Relaxed structures: R-3c LaAlO3(01-12) on R-3m NaInS2(10-14)

2 cells of LaAlO3(01-12) on 2 of NaInS2(10-14), with [20-2-1] along [1-210]; the film is strained by +4.5% and +0.8% in the plane and −1.7% along its normal. The learned potential PET-MAD placed the film on the substrate, for up to three pairs of terminations. DFT then relaxed up to 6 Å on each side of the interface, with the rest of the substrate held and the rest of the film rigid, and the same atoms of each slab alone.

The interface (20 Al, 14 In, 20 La, 14 Na, 60 O and 28 S atoms), relaxed in r2SCAN+rVV10:
156
Lattice="7.6152 0 0 0 7.9018 0 0 0 51.2" pbc="T T F"
S 1.908 6.941 6.702
S 5.716 6.941 6.702
Na 0.003 4.764 6.862
Na 3.811 4.764 6.862
S 1.902 2.556 7.001
S 5.71 2.556 7.001
In 0.003 0.693 7.137
In 3.81 0.693 7.137
Na 1.904 6.601 9.611
Na 5.712 6.601 9.611
S 0 0.837 9.673
S 3.808 0.837 9.673
In 1.904 2.686 9.65
In 5.712 2.686 9.65
S 0 4.488 9.742
S 3.808 4.488 9.742
S 1.904 2.686 12.309
S 5.711 2.686 12.309
Na 0 0.563 12.408
Na 3.808 0.563 12.408
In 0 4.514 12.408
In 3.808 4.514 12.408
S 1.904 6.342 12.507
S 5.711 6.342 12.507
S 0 4.521 15.049
S 3.808 4.521 15.049
Na 1.904 2.398 15.148
Na 5.711 2.398 15.148
In 1.904 6.348 15.148
In 5.711 6.348 15.148
S 0 0.275 15.247
S 3.808 0.275 15.247
S 1.904 6.355 17.789
S 5.711 6.355 17.789
In 0 0.281 17.888
In 3.808 0.281 17.888
Na 0 4.232 17.888
Na 3.808 4.232 17.888
S 1.904 2.109 17.987
S 5.711 2.109 17.987
S 3.813 0.265 20.527
S 0.017 0.333 20.575
In 1.954 2.121 20.594
S 0.017 3.946 20.6
Na 5.708 6.064 20.59
In 5.681 2.121 20.665
Na 1.902 6.048 20.735
S 3.799 3.916 20.777
In 7.603 4.005 23.084
Na 3.721 7.787 23.207
S 1.969 2.095 23.302
S 5.779 2.232 23.345
S 5.673 5.829 23.369
Na 0.067 0.103 23.709
In 3.845 4.024 23.725
S 1.776 5.609 23.733
O 3.871 3.757 25.825
O 0.107 7.859 25.972
La 2.229 2.092 26.24
La 6.252 6.182 26.213
O 2.305 0.169 27.634
Al 4.186 4.08 27.625
O 6.127 4.132 27.553
Al 0.363 0.141 27.748
O 4.224 6.074 27.666
O 0.388 2.122 27.779
O 4.105 1.973 27.897
O 2.173 3.958 27.906
O 5.988 0.022 28.006
Al 4.115 0.053 27.997
Al 0.297 4.016 28.002
O 0.32 5.933 27.97
O 0.521 0.169 29.625
La 6.013 2.045 29.562
O 4.315 4.121 29.575
La 2.223 5.983 29.554
La 2.226 2.049 29.727
O 0.114 3.905 29.746
La 6.021 5.993 29.722
O 3.922 7.838 29.744
O 6.039 0.133 31.331
O 2.237 4.083 31.325
O 4.08 2.049 31.426
O 0.27 5.995 31.435
Al 0.327 0.066 31.515
Al 4.136 4.02 31.511
Al 4.128 0.057 31.553
O 0.386 2.04 31.625
Al 0.32 4.014 31.554
O 4.194 5.991 31.625
O 6.03 3.949 31.706
O 2.222 7.9 31.706
O 4.309 0.163 33.385
La 2.234 2.043 33.389
La 6.03 2.034 33.382
O 3.949 3.913 33.386
O 0.501 4.114 33.385
La 2.222 5.985 33.382
La 6.042 5.994 33.389
O 0.141 7.864 33.386
O 2.23 0.132 35.067
O 0.261 2.035 35.147
O 6.038 4.082 35.067
O 4.069 5.986 35.147
Al 0.327 0.059 35.244
Al 4.134 0.059 35.244
Al 0.326 4.01 35.244
Al 4.134 4.01 35.244
O 4.201 2.033 35.342
O 0.393 5.984 35.342
O 2.229 3.941 35.422
O 6.037 7.892 35.422
O 0.509 0.155 37.102
La 2.23 2.026 37.098
La 6.049 2.036 37.105
O 0.148 3.906 37.103
O 4.316 4.106 37.102
La 2.241 5.987 37.105
La 6.037 5.977 37.098
O 3.956 7.857 37.103
O 6.045 0.124 38.784
O 2.237 4.075 38.784
O 4.076 2.028 38.864
O 0.268 5.979 38.864
Al 0.333 0.051 38.961
Al 4.141 0.051 38.961
Al 0.334 4.002 38.961
Al 4.141 4.002 38.961
O 0.4 2.025 39.058
O 6.044 3.934 39.139
O 4.208 5.976 39.058
O 2.237 7.885 39.139
O 4.342 0.192 40.744
O 0.534 4.143 40.744
La 2.245 2.019 40.768
La 6.053 5.97 40.768
La 6.071 2.029 40.931
O 3.961 3.894 40.889
La 2.264 5.98 40.931
O 0.154 7.845 40.889
O 2.291 0.118 42.546
Al 4.173 0.076 42.489
Al 0.365 4.027 42.489
O 6.098 4.069 42.546
O 0.348 2.128 42.561
O 4.156 6.079 42.561
O 4.062 1.939 42.78
Al 4.042 3.838 42.802
O 0.255 5.89 42.78
Al 0.235 7.789 42.802
O 2.155 3.868 42.881
O 5.962 7.819 42.881
La 1.983 1.788 44.285
La 5.79 5.739 44.285
O 0.554 0.257 44.549
O 4.362 4.208 44.549

The strained slab of R-3c LaAlO3(01-12) alone (20 Al, 20 La and 60 O atoms), relaxed in r2SCAN+rVV10:
100
Lattice="7.6152 0 0 0 7.9018 0 0 0 32" pbc="T T F"
O 3.889 3.779 6.687
O 0.082 7.73 6.687
La 2.442 2.231 6.961
La 6.249 6.182 6.961
O 2.333 0.193 8.334
O 6.141 4.143 8.334
Al 0.417 0.19 8.429
O 0.43 2.13 8.445
Al 4.224 4.141 8.429
O 4.238 6.081 8.445
O 6.001 0.012 8.713
O 4.134 1.951 8.695
O 2.193 3.963 8.713
O 0.326 5.902 8.695
Al 4.12 0.045 8.754
Al 0.312 3.996 8.754
O 0.533 0.179 10.344
La 6.027 2.034 10.314
O 4.341 4.13 10.344
La 2.219 5.985 10.314
La 2.241 2.048 10.467
O 0.125 3.871 10.499
La 6.048 5.999 10.467
O 3.933 7.822 10.499
O 6.056 0.129 12.079
O 2.249 4.079 12.079
O 4.095 2.043 12.174
O 0.287 5.994 12.174
Al 4.14 0.05 12.305
Al 0.343 0.068 12.262
Al 0.332 4 12.305
Al 4.15 4.019 12.262
O 0.399 2.034 12.378
O 4.206 5.985 12.378
O 6.043 3.942 12.458
O 2.235 7.893 12.458
O 4.322 0.156 14.138
La 2.247 2.037 14.141
La 6.043 2.027 14.134
O 3.961 3.907 14.139
O 0.514 4.107 14.138
La 2.235 5.978 14.134
La 6.054 5.987 14.141
O 0.154 7.858 14.139
O 2.243 0.125 15.819
O 6.051 4.076 15.819
O 0.274 2.029 15.899
O 4.081 5.98 15.899
Al 0.339 0.052 15.997
Al 4.146 0.052 15.996
Al 0.339 4.003 15.996
Al 4.147 4.003 15.997
O 4.214 2.026 16.094
O 0.406 5.977 16.094
O 2.242 3.935 16.174
O 6.05 7.886 16.174
O 0.521 0.149 17.854
La 2.243 2.02 17.851
La 6.062 2.029 17.857
O 0.161 3.899 17.855
O 4.329 4.099 17.854
La 2.254 5.98 17.857
La 6.05 5.971 17.851
O 3.969 7.85 17.855
O 6.058 0.117 19.536
O 2.25 4.068 19.536
O 4.089 2.021 19.616
O 0.281 5.972 19.616
Al 0.346 0.045 19.713
Al 4.154 0.045 19.713
Al 0.346 3.995 19.713
Al 4.154 3.995 19.713
O 0.413 2.019 19.811
O 4.221 5.97 19.811
O 6.057 3.927 19.891
O 2.25 7.878 19.891
O 4.355 0.185 21.497
La 2.258 2.012 21.52
O 0.547 4.136 21.497
La 6.066 5.963 21.52
O 3.974 3.888 21.642
O 0.167 7.839 21.642
La 6.084 2.022 21.683
La 2.276 5.973 21.683
Al 4.186 0.07 23.241
Al 0.378 4.021 23.241
O 2.304 0.111 23.298
O 0.361 2.121 23.313
O 6.111 4.062 23.298
O 4.168 6.072 23.313
O 4.075 1.933 23.532
O 0.268 5.884 23.532
Al 4.055 3.832 23.555
O 2.167 3.862 23.633
Al 0.247 7.782 23.555
O 5.975 7.813 23.633
La 1.995 1.781 25.037
La 5.803 5.732 25.037
O 0.567 0.251 25.301
O 4.374 4.201 25.301
